Relaxed surfaces of Li2CaHfF8 (I-4)

Miller indices refer to the conventional cell with roughly a = 5.1 Å, c = 10.5 Å. A slab's termination, or an adsorbate's site, needn't be the most stable one. Unless it was free, the lattice is the bulk crystal's, which may come from another functional.

A (112) slab (4 Ca, 32 F, 4 Hf and 8 Li atoms), relaxed in r2SCAN with the first 20 atoms held:
48
Lattice="6.363 0 0 0 7.1977 0 0 0 26.231" pbc="T T F"
F 0.743 3.707 10.916
F 0.331 7.09 11.516
Ca 4.328 0 11.634
Hf 1.146 1.799 11.634
Li 4.328 3.599 11.634
Li 1.146 5.398 11.634
F 5.383 2.036 11.743
F 2.675 3.093 12.395
F 4.81 5.162 12.578
F 2.407 0.506 12.785
F 0.798 5.034 13.446
F 0.676 2.164 13.624
F 5.071 0.108 13.884
F 4.659 3.491 14.484
Li 2.292 0 14.601
Li 5.474 1.799 14.601
Ca 2.292 3.599 14.601
Hf 5.474 5.398 14.601
F 3.347 5.635 14.711
F 0.639 6.691 15.363
F 4.521 4.849 7.448
F 2.848 7.11 7.833
F 5.024 1.828 7.941
F 2.266 3.511 8.235
Li 3.261 1.712 8.495
Li 5.987 0.328 8.569
F 0.998 5.597 8.647
Ca 6.197 3.569 8.652
Hf 3.083 5.36 8.743
F 4.715 6.529 9.477
F 0.545 1.577 9.623
F 4.293 3.983 9.836
F 2.846 1.42 10.455
F 2.669 5.758 10.703
F 2.857 1.542 15.522
F 0.359 4.07 15.735
F 5.306 1.504 16.407
F 5.055 5.684 16.625
F 2.919 3.633 16.812
F 2.686 7.034 17.317
Hf 3.541 1.745 17.495
Ca 0.306 0.035 17.616
Li 6.094 4.123 17.579
Li 2.719 5.23 17.709
F 1.714 1.858 18.349
F 0.956 5.266 18.301
F 4.687 3.135 18.42
F 4.689 0.589 18.703

A (100) slab (4 Ca, 32 F, 4 Hf and 8 Li atoms), relaxed in r2SCAN:
48
Lattice="5.0895 0 0 0 10.4951 0 0 0 24.8369" pbc="T T F"
F 3.73 6.536 7.432
F 1.253 7.298 7.577
F 1.841 4.105 7.704
F 3.742 9.212 7.775
Ca 0.252 5.284 8.426
Hf 2.801 7.737 8.712
Li 2.456 3.055 8.941
Li 4.948 10.015 8.942
F 1.563 9.36 9.331
F 4.232 3.368 9.36
F 3.845 6.333 9.893
F 4.305 0.931 9.993
F 1.607 1.757 9.971
F 1.424 6.76 9.992
F 3.935 8.769 10.244
F 1.311 4.154 10.387
Hf 0.039 2.586 11.074
Li 2.59 5.386 11.11
Li 0.095 7.597 11.138
Ca 2.578 10.435 11.166
F 4.091 4.321 11.742
F 0.721 0.846 12.134
F 1.523 8.502 12.064
F 3.482 1.896 12.162
F 1.824 6.094 12.703
F 4.153 7.143 12.674
F 1.021 3.254 12.773
F 3.543 9.569 13.094
Li 5.045 0.138 13.727
Li 2.45 2.35 13.699
Ca 5.056 5.188 13.671
Hf 2.505 7.834 13.763
F 1.234 9.401 14.45
F 3.699 3.521 14.592
F 1.121 1.513 14.844
F 3.329 6.179 14.844
F 3.789 1.086 14.944
F 0.938 7.005 14.866
F 0.981 4.112 15.506
F 3.402 8.616 15.477
Li 2.686 4.768 15.895
Li 0.089 8.303 15.896
Hf 4.833 2.49 16.125
Ca 2.293 0.037 16.411
F 3.893 3.964 17.062
F 0.704 9.353 17.133
F 1.292 2.05 17.26
F 3.904 1.288 17.405

A (110) slab (6 Ca, 48 F, 6 Hf and 12 Li atoms), relaxed in r2SCAN:
72
Lattice="7.1977 0 0 0 10.4951 0 0 0 25.8166" pbc="T T F"
F 2.026 4.21 7.507
F 1.224 7.309 7.554
F 5.233 3.519 7.682
Ca 0.103 5.276 7.713
Li 3.72 4.988 7.906
F 5.321 6.197 7.958
F 3.508 8.538 8.766
F 6.577 1.112 9.025
Li 1.868 3.015 9.117
Li 5.225 7.681 9.099
F 0.08 3.545 9.177
F 2.93 6.128 9.231
F 4.019 1.216 9.434
Hf 1.768 7.832 9.426
F 7.111 8.73 9.438
Hf 5.402 2.674 9.503
F 3.554 3.65 9.649
F 0.402 6.239 9.735
F 2.01 9.633 10.483
F 5.606 4.3 10.827
Li 3.611 0.101 10.919
Ca 7.17 0.05 10.991
F 1.412 2.031 10.96
F 5.011 7.152 11.013
Li 7.165 5.266 11.238
Ca 3.57 5.333 11.273
F 2.159 7.203 11.34
F 5.724 1.819 11.356
F 5.133 9.588 11.548
F 1.539 4.406 11.709
F 0.103 8.654 12.436
F 3.691 3.399 12.546
F 3.064 0.983 12.558
F 6.668 6.214 12.75
Hf 1.786 2.668 12.904
Li 5.415 2.781 12.885
Hf 5.412 7.916 12.912
Li 1.783 8.028 12.932
F 0.529 0.967 13.067
F 4.134 6.23 13.259
F 3.507 8.647 13.271
F 7.095 3.406 13.38
F 5.659 9.653 14.107
F 2.064 4.341 14.269
Ca 3.627 0.086 14.544
F 5.039 1.955 14.477
F 1.474 7.066 14.461
Li 0.033 0.019 14.579
F 2.187 1.905 14.803
Ca 0.027 5.297 14.825
Li 3.587 5.349 14.898
F 5.786 7.278 14.857
F 1.592 9.547 14.99
F 5.188 4.385 15.333
F 6.795 0.992 16.081
F 3.644 8.898 16.167
Hf 1.795 7.921 16.314
Hf 5.429 2.584 16.39
F 0.087 3.482 16.378
F 3.179 6.464 16.383
F 4.268 0.88 16.586
F 7.118 8.792 16.639
Li 1.972 2.434 16.717
Li 5.33 8.263 16.699
F 0.621 6.36 16.792
F 3.69 3.29 17.051
F 1.877 0.949 17.859
Li 3.478 10.236 17.911
Ca 7.095 0.028 18.104
F 1.964 8.767 18.135
F 5.974 2.061 18.262
F 5.172 9.457 18.31

A (101) slab (3 Ca, 24 F, 3 Hf and 6 Li atoms), relaxed in r2SCAN with the first 12 atoms held:
36
Lattice="5.0895 0 0 -2.5448 5.832 0 0 0 28.1799" pbc="T T F"
F 4.342 0.2 12.089
F 1.606 1.062 12.497
F -1.091 2.616 12.677
Ca 0 4.722 12.656
Hf 0 1.25 13.801
F 1.082 3.098 13.866
F -1.798 5.089 14.036
F 3.483 0.11 14.46
Li 2.545 3.611 14.946
F 4.008 2.446 15.211
F 1.091 1.214 15.568
Li 2.545 0.14 16.09
F -0.52 2.256 7.655
F -0.699 4.856 7.94
F 1.812 3.25 8.045
Ca 2.705 1.158 8.212
Hf 0.168 3.5 9.174
F 1.249 5.366 9.343
F 1.027 1.496 9.662
F 3.702 2.321 9.965
Li 0.124 0.033 10.359
F -0.982 4.717 10.598
F 1.161 3.51 11.072
Li 2.521 2.303 11.352
F 1.804 3.913 16.702
Ca 0.033 2.533 17.144
F -0.897 4.735 17.2
F 3.882 0.456 17.423
Hf 2.539 4.85 18.439
F 0.989 0.885 18.548
F 3.311 2.857 18.526
Li 2.768 1.19 18.897
F 0.984 3.611 19.084
F 3.825 0.067 19.889
F -1.544 4.698 20.199
Li 0.194 4.536 20.396
